Relaxed structures from a DFT study of an O vacancy near the interface of orthorhombic Hf0.5Zr0.5O2(100) on amorphous SiO2

They can include metastable forms and reference structures, such as a clean host or a free molecule. Learned potentials proposed many of the starting structures, and made any amorphous part.

A reaction's end (H2Hf25O174Si37Zr25), relaxed in HSE06:
263
Lattice="11.3069 0 0 0.0483 11.343 0 0 0 25.8547" pbc="T T T"
O 11.215 10.229 0.035
O 2.929 5.974 0.129
O 6.761 1.039 0.164
O 5 7.63 0.236
O 9.331 1.847 0.251
O 0.41 6.762 0.26
O 7.313 8.839 0.25
O 2.47 10.881 0.348
O 4.946 4.128 0.383
Zr 9.144 4.092 0.932
Zr 2.417 1.805 0.978
Hf 1.139 4.976 0.995
Hf 3.576 9.243 1.011
Zr 11.306 8.556 1.171
Hf 5.93 2.761 1.343
Zr 4.663 5.814 1.301
Zr 6.837 10.67 1.287
Hf 10.466 0.576 1.436
Hf 8.254 7.356 1.356
O 8.794 10.732 1.749
O 4.252 1.615 1.793
O 10.928 3.695 1.849
O 6.615 6.184 1.848
O 1.873 8.438 1.855
O 7.686 3.309 2.413
O 5.309 10.07 2.396
O 0.921 1.068 2.466
O 2.016 3.365 2.475
O 9.903 7.911 2.52
O 3.154 5.555 2.608
O 8.901 5.585 2.566
O 4.159 7.883 2.645
O 6.476 1.003 2.741
O 11.031 10.201 2.678
O 0.692 6.156 2.912
O 7.488 8.671 2.937
O 5.282 4.064 2.974
O 3.006 10.756 3.038
O 9.786 1.615 3.092
Zr 4.585 0.496 3.615
Zr 0.245 2.829 3.624
Zr 7.063 5.104 3.635
Zr 2.423 7.317 3.604
Zr 9.258 9.676 3.703
Hf 5.654 8.577 3.949
Hf 7.946 1.795 4.016
Hf 3.423 4.064 4.008
Hf 10.296 6.287 4.007
Hf 1.248 10.865 3.983
O 3.523 1.986 4.478
O 10.347 4.239 4.522
O 5.834 6.522 4.456
O 1.259 8.78 4.491
O 8.106 11.087 4.523
O 0.505 1.267 5.034
O 7.295 3.547 5.041
O 9.571 8.076 5.03
O 5.065 10.33 5.02
O 2.754 5.803 5.091
O 1.68 3.536 5.238
O 8.469 5.813 5.209
O 6.2 1.28 5.346
O 3.95 8.068 5.254
O 10.714 10.361 5.268
O 9.176 2.02 5.743
O 4.688 4.259 5.704
O 0.189 6.525 5.7
O 6.969 8.814 5.651
O 2.471 11.085 5.716
Zr 2.297 1.788 6.288
Zr 9.094 4.07 6.294
Zr 4.564 6.332 6.272
Zr 0.067 8.616 6.262
Zr 6.844 10.872 6.284
Hf 10.355 0.62 6.611
Hf 8.11 7.415 6.582
Hf 3.639 9.668 6.608
Hf 5.841 2.868 6.663
Hf 1.351 5.126 6.651
O 6.411 6.243 7.106
O 1.909 8.56 7.125
O 4.114 1.752 7.197
O 10.928 3.988 7.171
O 8.662 10.844 7.175
O 0.81 1.134 7.606
O 9.876 7.955 7.624
O 5.387 10.236 7.647
O 7.604 3.435 7.709
O 3.126 5.665 7.673
O 8.756 5.687 7.834
O 11.018 10.216 7.827
O 1.965 3.398 7.946
O 4.252 7.981 7.867
O 6.491 1.165 7.995
O 0.74 6.276 8.329
O 7.502 8.576 8.31
O 9.75 1.768 8.412
O 5.222 3.968 8.417
O 3.048 10.822 8.37
Zr 0.154 2.883 8.95
Zr 6.918 5.221 8.909
Zr 2.482 7.428 8.876
Zr 9.202 9.741 8.881
Zr 4.712 0.64 8.969
Hf 10.193 6.418 9.172
Hf 1.199 10.829 9.155
Hf 5.687 8.707 9.284
Hf 7.909 1.925 9.353
Hf 3.406 4.032 9.357
O 5.687 6.615 9.685
O 1.2 8.774 9.65
O 10.303 4.361 9.829
O 3.501 1.967 10.003
O 8.279 11.282 9.965
O 0.588 1.219 10.129
O 9.585 8.156 10.217
O 5.147 10.471 10.243
O 2.712 5.824 10.25
O 7.281 3.711 10.407
O 8.394 5.976 10.387
O 10.691 10.379 10.362
O 3.875 8.203 10.549
O 1.579 3.542 10.639
O 6.176 1.461 10.655
O 7.007 8.972 10.932
O 11.294 6.557 11.008
O 9.143 2.221 11.132
O 4.643 4.31 11.054
O 2.238 10.861 11.12
Zr 0.102 8.668 11.438
Zr 2.123 1.573 11.532
Zr 9.019 4.283 11.485
Zr 4.43 6.408 11.452
Hf 9.97 0.426 11.666
Zr 6.71 10.975 11.692
Hf 8.208 7.566 11.819
Hf 1.192 5.26 11.868
Hf 5.878 3.057 12.132
O 6.361 6.384 12.153
O 1.79 8.253 12.282
Hf 3.318 9.514 12.299
O 10.811 3.995 12.554
O 8.428 11.152 12.588
O 0.216 1.501 12.661
O 2.963 5.834 12.834
O 9.856 8.205 12.873
O 10.94 10.341 12.934
O 3.421 1.012 12.963
O 8.762 5.822 12.969
O 5.122 10.412 13.08
O 6.033 1.283 13.164
O 7.438 3.826 13.238
O 4.599 7.739 13.189
O 1.823 3.306 13.288
Si 0.212 2.883 13.483
O 7.266 8.304 13.512
O 4.472 3.432 13.57
Si 6.094 7.246 13.567
Si 4.731 0.518 13.788
O 0.761 5.878 13.776
Si 10.298 9.299 14.01
Si 7.824 5.173 14.142
O 2.668 9.877 14.16
Si 2.235 6.152 14.327
Si 3.107 3.525 14.387
O 6.503 6.041 14.618
O 0.263 8.743 14.817
O 10.96 2.726 14.952
O 9.178 9.631 15.129
O 2.843 4.907 15.175
O 2.482 7.473 15.203
Si 1.829 8.966 15.176
O 4.657 0.662 15.416
O 2.749 2.337 15.438
O 8.744 5.011 15.461
O 0.28 0.442 16.102
Si 3.965 1.813 16.358
Si 11.079 1.948 16.378
O 4.876 3.164 16.484
O 9.454 7.393 16.488
Si 9.189 8.991 16.633
Si 9.454 5.796 16.7
O 1.735 9.641 16.666
O 10.928 5.208 17.006
O 9.632 1.855 17.051
O 7.294 2.805 17.152
Si 0.51 10.569 17.177
O 0.706 2.846 17.343
O 7.769 9.199 17.426
O 10.429 9.727 17.397
Si 5.935 3.508 17.643
O 3.552 1.412 17.881
Si 8.385 2.022 18.048
O 6.114 5.075 18.008
Si 0.24 4.185 18.117
O 8.668 5.452 18.066
O 0.813 0 18.557
O 7.911 0.551 18.561
O 1.475 4.854 18.895
Si 7.319 5.738 18.879
Si 7.098 8.887 18.891
O 5.455 2.76 18.988
O 7.2 7.305 19.102
Si 4.144 1.89 19.338
H 8.573 2.765 19.279
O 10.54 3.719 19.286
O 5.527 9.185 19.266
H 9.946 4.34 19.704
O 1.722 7.23 19.75
O 7.964 9.721 19.985
Si 0.293 11.056 20.038
Si 8.455 11.26 19.973
O 9.992 0.017 20.1
O 4.607 0.595 20.158
Si 1.61 5.706 20.247
O 7.477 5.048 20.324
O 0.562 9.499 20.272
O 3.236 2.747 20.4
Si 1.7 8.492 20.747
Si 4.8 9.001 20.725
O 3.183 9.137 20.673
O 2.955 5.271 21.001
O 0.97 0.587 21.169
O 7.844 0.775 21.207
O 5.221 4.134 21.304
O 0.445 5.659 21.413
O 5.222 7.586 21.391
Si 3.656 3.915 21.484
Si 6.704 4.581 21.662
Si 4.705 0.304 21.753
O 5.296 10.132 21.783
O 7.492 3.279 22.198
O 1.178 8.022 22.208
O 3.266 0.455 22.415
Si 7.278 1.689 22.385
O 5.709 1.318 22.515
Si 1.692 0.708 22.594
O 6.588 5.796 22.726
Si 0.579 6.604 22.752
Si 5.543 7.029 22.878
O 3.375 3.675 23.063
O 1.395 2.163 23.228
O 10.508 6.631 23.607
O 4.198 6.627 23.656
O 1.225 10.938 23.666
O 8.08 1.353 23.757
O 1.719 6.141 23.786
O 6.256 8.191 23.767
Si 2.534 2.857 24.184
Si 2.901 6.887 24.626
O 3.33 1.73 25.003
O 2.737 8.42 25.115
Si 10.262 6.389 25.223
Si 7.948 1.867 25.263
Si 5.933 8.655 25.258
Si 1.152 11.077 25.259
O 10.736 4.763 25.546
O 7.473 3.371 25.623
O 1.907 3.562 25.557
O 5.25 10.075 25.631
O 0.608 1.191 25.804
O 8.693 5.855 25.787
O 9.736 7.927 25.8
